Relaxed structures from a DFT study of these cases:
- tetrakis(dimethylamido)hafnium adsorbed on a full inhibitor layer of butylamine (bound by BuNH2 → C4H10N* + ½ H2; 6.1 per nm²) on bare Cu(111)
- the reaction [C4H10N]* + Hf(NMe2)4 → NMe2* + [C4H10N]Hf(NMe2)3 (Hf(NMe2)4 = tetrakis(dimethylamido)hafnium) at a full inhibitor layer of butylamine (bound by BuNH2 → C4H10N* + ½ H2; 6.1 per nm²) on bare Cu(111)
- the reaction Hf(NMe2)4 → Hf(NMe2)3* + NMe2* (Hf(NMe2)4 = tetrakis(dimethylamido)hafnium) at a full inhibitor layer of butylamine (bound by BuNH2 → C4H10N* + ½ H2; 6.1 per nm²) on bare Cu(111)
- the reaction Hf(NMe2)4 → C8H23HfN4* + H* (by C-H scission; Hf(NMe2)4 = tetrakis(dimethylamido)hafnium) at a full inhibitor layer of butylamine (bound by BuNH2 → C4H10N* + ½ H2; 6.1 per nm²) on bare Cu(111)
- tetrakis(dimethylamido)hafnium adsorbed on a full inhibitor layer of butylamine (bound by BuNH2 → C4H10N* + ½ H2; 6.1 per nm²), less one molecule per cell, on bare Cu(111)
- the reaction [C4H10N]* + Hf(NMe2)4 → NMe2* + [C4H10N]Hf(NMe2)3 (Hf(NMe2)4 = tetrakis(dimethylamido)hafnium) at a full inhibitor layer of butylamine (bound by BuNH2 → C4H10N* + ½ H2; 6.1 per nm²), less one molecule per cell, on bare Cu(111)
- the reaction Hf(NMe2)4 → C8H23HfN4* + H* (by C-H scission; Hf(NMe2)4 = tetrakis(dimethylamido)hafnium) at a full inhibitor layer of butylamine (bound by BuNH2 → C4H10N* + ½ H2; 6.1 per nm²), less one molecule per cell, on bare Cu(111)
- the reaction Hf(NMe2)4 → Hf(NMe2)3* + NMe2* (Hf(NMe2)4 = tetrakis(dimethylamido)hafnium) at a full inhibitor layer of butylamine (bound by BuNH2 → C4H10N* + ½ H2; 6.1 per nm²), less one molecule per cell, on bare Cu(111)

They can include metastable forms and reference structures, such as a clean host or a free molecule. Learned potentials proposed many of the starting structures, and made any amorphous part.

A slab (C30Cu108H76N8), relaxed in r2SCAN+rVV10 with the first 54 atoms held:
222
Lattice="13.0813 0 0 -6.5407 11.3288 0 0 0 32.5" pbc="T T F"
Cu 2.907 0 6
Cu 7.267 0 6
Cu 11.628 0 6
Cu 0.727 1.259 6
Cu 5.087 1.259 6
Cu 9.448 1.259 6
Cu -1.454 2.518 6
Cu 2.907 2.518 6
Cu 7.267 2.518 6
Cu 0.727 3.776 6
Cu 5.087 3.776 6
Cu 9.448 3.776 6
Cu -1.454 5.035 6
Cu 2.907 5.035 6
Cu 7.267 5.035 6
Cu -3.634 6.294 6
Cu 0.727 6.294 6
Cu 5.087 6.294 6
Cu -1.454 7.553 6
Cu 2.907 7.553 6
Cu 7.267 7.553 6
Cu -3.634 8.811 6
Cu 0.727 8.811 6
Cu 5.087 8.811 6
Cu -5.814 10.07 6
Cu -1.453 10.07 6
Cu 2.907 10.07 6
Cu 1.454 0 8.056
Cu 5.814 0 8.056
Cu 10.174 0 8.056
Cu -0.727 1.259 8.056
Cu 3.634 1.259 8.056
Cu 7.994 1.259 8.056
Cu 1.454 2.518 8.056
Cu 5.814 2.518 8.056
Cu 10.174 2.518 8.056
Cu -0.727 3.776 8.056
Cu 3.634 3.776 8.056
Cu 7.994 3.776 8.056
Cu -2.907 5.035 8.056
Cu 1.454 5.035 8.056
Cu 5.814 5.035 8.056
Cu -0.727 6.294 8.056
Cu 3.634 6.294 8.056
Cu 7.994 6.294 8.056
Cu -2.907 7.553 8.056
Cu 1.454 7.553 8.056
Cu 5.814 7.553 8.056
Cu -5.087 8.811 8.056
Cu -0.727 8.811 8.056
Cu 3.634 8.811 8.056
Cu -2.907 10.07 8.056
Cu 1.454 10.07 8.056
Cu 5.814 10.07 8.056
Cu 2.175 8.802 10.05
Cu 4.325 0.019 10.119
Cu 13.042 0.02 10.129
Cu 2.161 1.234 10.076
Cu 6.531 1.236 10.079
Cu 10.888 1.23 10.098
Cu 0.03 2.51 10.126
Cu 4.386 2.501 10.117
Cu 8.763 2.494 10.132
Cu 2.149 3.791 10.126
Cu 6.518 3.784 10.124
Cu 10.88 3.798 10.124
Cu -0.004 5.022 10.1
Cu 4.346 5.005 10.077
Cu 8.71 5.004 10.079
Cu -2.157 6.28 10.112
Cu 2.197 6.259 10.107
Cu 6.574 6.27 10.121
Cu -0.039 7.55 10.105
Cu 4.362 7.558 10.078
Cu 8.691 7.569 10.116
Cu -2.198 8.788 10.077
Cu 6.525 8.788 10.08
Cu 4.382 10.05 10.144
Cu -4.341 10.056 10.119
Cu 0.008 10.077 10.076
Cu 8.699 0.014 10.155
Cu -1.453 2.517 12.005
Cu 2.892 2.513 11.998
Cu 7.279 2.485 12.004
Cu 5.081 6.278 11.994
Cu 9.447 6.284 11.993
Cu -1.456 10.063 11.992
Cu 7.243 10.053 12.001
Cu 0.767 6.363 12.067
Cu 2.908 7.557 12.092
Cu 0.735 8.817 12.089
Cu 2.87 9.995 12.058
Cu 2.915 0.017 12.227
Cu 0.721 1.28 12.237
Cu 5.091 1.28 12.224
Cu 5.11 3.786 12.232
Cu 7.284 5.046 12.231
Cu -1.43 5.092 12.215
Cu 2.916 5.069 12.25
Cu -1.427 7.589 12.243
Cu 7.285 7.561 12.228
Cu -3.633 8.837 12.229
Cu 0.732 11.316 12.25
Cu 9.476 1.247 12.297
Cu 0.736 3.815 12.265
Cu 9.481 3.782 12.251
Cu 5.074 8.789 12.253
Cu 5.066 11.296 12.266
N 1.802 0.585 13.771
N 6.129 0.597 13.773
N 3.991 4.351 13.776
N 8.339 4.371 13.778
N -0.336 4.545 13.787
N -2.587 8.148 13.772
N 6.176 8.117 13.78
N 10.529 0.517 13.892
H -1.139 2.05 14.196
H 3.519 3.548 14.175
H 7.863 3.572 14.183
H -3.053 7.34 14.17
H 5.723 7.31 14.193
H 2.715 10.161 14.197
H -5.208 11.112 14.176
H -0.891 11.132 14.184
H -0.899 3.841 14.252
H 1.229 5.668 14.656
H 3.391 1.535 14.803
C 11.222 1.453 14.768
H 7.692 1.608 14.781
H 1.852 2.414 14.842
H 5.547 5.33 14.825
H 9.898 5.345 14.832
C 0.163 5.461 14.829
H 3.994 6.183 14.848
H 8.353 6.212 14.833
H -0.351 6.432 14.775
H -0.999 9.062 14.842
H 7.752 9.064 14.84
H -2.513 9.983 14.829
H 6.232 9.973 14.801
C 3.317 10.885 14.763
C 2.3 1.408 14.887
C 6.609 1.435 14.884
H 6.122 2.423 14.857
C 4.457 5.185 14.896
C 8.806 5.21 14.895
C -2.095 8.965 14.894
C 6.656 8.96 14.888
H 10.527 2.132 15.29
H 4.043 10.311 15.361
H 9.177 0.063 15.466
H 11.806 0.918 15.535
C 1.972 0.774 16.229
C 6.329 0.773 16.223
C 4.126 4.542 16.233
C 8.456 4.585 16.236
C -0.027 4.871 16.218
C -2.479 8.351 16.23
C 6.267 8.364 16.231
H -4.144 11.089 16.247
H 0.246 11.104 16.222
H 5.246 0.613 16.308
H 0.884 0.651 16.3
H 4.585 3.545 16.264
H 8.904 3.584 16.283
H 0.48 3.898 16.268
H 3.041 4.38 16.282
H 7.369 4.433 16.274
H -2.092 7.325 16.265
H 6.7 7.357 16.3
H 5.177 8.23 16.25
H -3.573 8.266 16.275
H -1.098 4.666 16.368
H 1.547 5.947 17.213
C 0.472 5.773 17.339
H -0.006 6.756 17.253
C 2.471 1.555 17.436
C 6.822 1.559 17.43
H 3.558 1.678 17.368
H 7.91 1.672 17.367
H 2.055 2.568 17.408
H 6.412 2.575 17.395
C 4.575 5.346 17.446
C 8.898 5.395 17.446
H -3.097 5.535 17.411
H 5.654 5.527 17.383
H 4.104 6.335 17.421
H 8.467 6.401 17.389
C -1.977 9.122 17.443
H -0.885 9.199 17.397
C 6.699 9.185 17.437
H -5.302 9.361 17.391
H -2.352 10.151 17.401
H 6.231 10.174 17.387
C 0.198 5.186 18.718
H 5.362 0.808 18.849
C 2.109 0.893 18.758
C 6.447 0.902 18.751
H 4.724 3.671 18.82
H 0.67 4.206 18.828
H 7.425 4.617 18.837
C 4.247 4.654 18.762
C 8.509 4.744 18.766
H -1.994 7.466 18.844
H 6.822 7.534 18.841
H -3.483 8.41 18.836
H 5.268 8.364 18.847
C -2.394 8.48 18.76
C 6.347 8.516 18.76
H -4.008 11.215 18.824
H 0.329 11.225 18.822
H 1.025 0.799 18.864
H 8.96 3.753 18.861
H 3.17 4.501 18.867
H -0.875 5.049 18.877
H 0.575 5.83 19.516
H 2.481 1.468 19.609
H 6.811 1.478 19.604
H 4.586 5.241 19.619
H 8.832 5.343 19.619
H -2.035 9.054 19.617
H 6.671 9.116 19.612

A molecule (C10H28HfN4), relaxed in r2SCAN+rVV10:
43
C10H28HfN4
C -3.781 0.366 -2.531
C -2.482 1.084 -2.87
C -1.362 0.752 -1.893
C -0.051 1.451 -2.221
N 0.968 1.168 -1.22
H -3.644 -0.717 -2.545
H -4.128 0.64 -1.532
H -4.574 0.612 -3.239
H -2.165 0.816 -3.884
H -2.648 2.166 -2.876
H -1.199 -0.332 -1.876
H -1.676 1.031 -0.877
H 0.272 1.133 -3.223
H -0.24 2.533 -2.288
H 1.84 1.627 -1.459
Hf 0.871 0.009 0.456
C -1.007 2.172 1.888
N -0.253 0.942 1.861
C -0.263 0.257 3.139
H -2.068 1.995 2.122
H -0.622 2.869 2.647
H -0.952 2.67 0.919
H 0.339 -0.662 3.093
H -1.278 -0.037 3.444
H 0.159 0.878 3.943
C -1.054 -2.488 0.608
N 0.09 -1.826 0.026
C 0.608 -2.55 -1.116
H -1.875 -2.591 -0.119
H -1.436 -1.921 1.459
H -0.806 -3.5 0.96
H -0.166 -2.707 -1.885
H 1.427 -1.999 -1.591
H 0.994 -3.542 -0.836
C 3.682 -1.269 0.872
N 2.78 -0.171 1.144
C 3.356 0.771 2.083
H 3.228 -1.985 0.182
H 4.623 -0.919 0.421
H 3.946 -1.817 1.789
H 2.654 1.581 2.296
H 3.613 0.289 3.039
H 4.279 1.222 1.689
